Relaxed surfaces of WSi2O7 (P4212)

Miller indices refer to the conventional cell with roughly a = 8.6 Å, c = 8.2 Å. A slab's termination, or an adsorbate's site, needn't be the most stable one. Unless it was free, the lattice is the bulk crystal's, which may come from another functional.

A (001) slab (56 O, 16 Si and 8 W atoms), relaxed in r2SCAN:
80
Lattice="8.5775 0 0 0 8.5775 0 0 0 31.1686" pbc="T T F"
O 4.289 0 7.311
W 4.289 0 8.991
O 0 0 9.32
O 2.551 0.72 9.315
O 5.009 1.738 9.315
O 0.655 2.572 9.298
O 6.861 3.633 9.298
O 4.289 4.289 9.32
O 1.717 4.944 9.298
O 7.922 6.005 9.298
O 3.569 6.839 9.315
O 6.027 7.858 9.315
W 0 4.289 9.744
Si 1.079 1.091 9.829
Si 5.38 3.21 9.829
Si 3.198 5.368 9.829
Si 7.498 7.486 9.829
O 1.043 1.166 11.437
O 5.454 3.245 11.437
O 3.123 5.332 11.437
O 7.534 7.412 11.437
O 4.289 0 11.528
O 0 4.289 11.452
Si 1.064 1.101 13.042
Si 5.39 3.225 13.042
Si 3.188 5.353 13.042
Si 7.513 7.476 13.042
W 4.289 0 13.247
O 2.549 0.717 13.533
O 5.005 1.74 13.533
O 3.572 6.838 13.533
O 6.029 7.861 13.533
O 0 0 13.556
O 0.66 2.551 13.633
O 6.84 3.628 13.633
O 4.289 4.289 13.556
O 1.738 4.949 13.633
O 7.917 6.027 13.633
W 0 4.289 13.948
O 4.289 0 15.503
O 0 4.289 15.666
W 4.289 0 17.22
O 2.551 0.66 17.536
O 4.949 1.738 17.536
O 3.628 6.84 17.536
O 6.027 7.917 17.536
O 0 0 17.612
O 0.717 2.549 17.636
O 6.838 3.572 17.636
O 4.289 4.289 17.612
O 1.74 5.005 17.636
O 7.861 6.029 17.636
W 0 4.289 17.922
Si 1.101 1.064 18.126
Si 5.353 3.188 18.126
Si 3.225 5.39 18.126
Si 7.476 7.513 18.126
O 0 4.289 19.641
O 4.289 0 19.716
O 1.166 1.043 19.732
O 5.332 3.123 19.732
O 3.245 5.454 19.732
O 7.412 7.534 19.732
Si 1.091 1.079 21.339
Si 5.368 3.198 21.339
Si 3.21 5.38 21.339
Si 7.486 7.498 21.339
W 4.289 0 21.425
O 0 0 21.849
O 4.289 4.289 21.849
O 2.572 0.655 21.871
O 4.944 1.717 21.871
O 0.72 2.551 21.854
O 6.839 3.569 21.854
O 1.738 5.009 21.854
O 7.858 6.027 21.854
O 3.633 6.861 21.871
O 6.005 7.922 21.871
W 0 4.289 22.178
O 0 4.289 23.857

A (100) slab (56 O, 16 Si and 8 W atoms), relaxed in r2SCAN:
80
Lattice="8.1753 0 0 0 8.5775 0 0 0 31.0802" pbc="T T F"
O 2.279 5.404 6.494
O 6.237 5.391 6.523
W 2.336 5.01 8.13
W 6.505 4.995 8.136
O 1.982 3.133 8.304
O 6.218 3.122 8.309
O 0.084 4.957 8.265
O 4.075 4.941 8.471
O 6.233 6.539 9.183
O 1.941 6.562 9.162
O 4.095 2.036 9.402
O 1.913 0.648 9.518
O 6.262 0.637 9.527
Si 2.5 2.163 9.49
Si 5.686 2.161 9.496
O 4.084 7.806 9.989
Si 2.482 7.792 10.057
Si 5.686 7.78 10.062
O 2.1 2.956 10.858
O 6.105 2.968 10.85
O 6.1 7.533 11.614
O 2.032 7.565 11.608
Si 2.51 2.696 12.396
Si 5.706 2.699 12.392
O 4.107 2.621 12.537
O 1.885 1.286 12.847
O 6.307 1.276 12.827
O 1.939 3.872 13.327
O 6.28 3.87 13.33
O 8.138 7.981 13.364
W 1.678 8.082 13.397
W 5.895 8.104 13.421
O 4.167 8.185 13.449
O 2.069 6.362 14.022
O 6.149 6.357 14.076
O 4.111 4.791 14.519
Si 2.51 4.873 14.456
Si 5.712 4.858 14.473
O 1.88 0.146 15.171
O 6.242 0.191 15.18
O 6.295 4.434 15.909
O 1.933 4.48 15.9
O 4.065 0.502 16.561
Si 2.463 0.569 16.608
Si 5.665 0.584 16.625
O 2.026 2.068 17.004
O 6.106 2.074 17.058
O 4.008 3.897 17.631
O 0.038 3.693 17.716
W 2.281 3.815 17.659
W 6.498 3.794 17.683
O 1.895 8.158 17.751
O 6.237 8.16 17.754
O 6.29 5.575 18.233
O 1.869 5.565 18.253
O 4.069 6.91 18.543
Si 2.469 6.988 18.688
Si 5.665 6.985 18.685
O 2.075 3.244 19.466
O 6.143 3.276 19.473
O 6.075 7.245 20.223
O 2.07 7.256 20.23
Si 2.489 3.491 21.018
Si 5.694 3.503 21.023
O 4.091 3.517 21.091
O 1.913 4.925 21.553
O 6.262 4.936 21.563
Si 2.489 6.449 21.585
Si 5.675 6.452 21.591
O 4.08 6.325 21.679
O 1.942 2.251 21.898
O 6.234 2.273 21.918
O 4.101 0.652 22.61
O 8.091 0.668 22.815
O 1.957 7.411 22.772
O 6.193 7.421 22.776
W 1.671 0.706 22.944
W 5.839 0.721 22.95
O 1.938 1.102 24.558
O 5.896 1.116 24.586
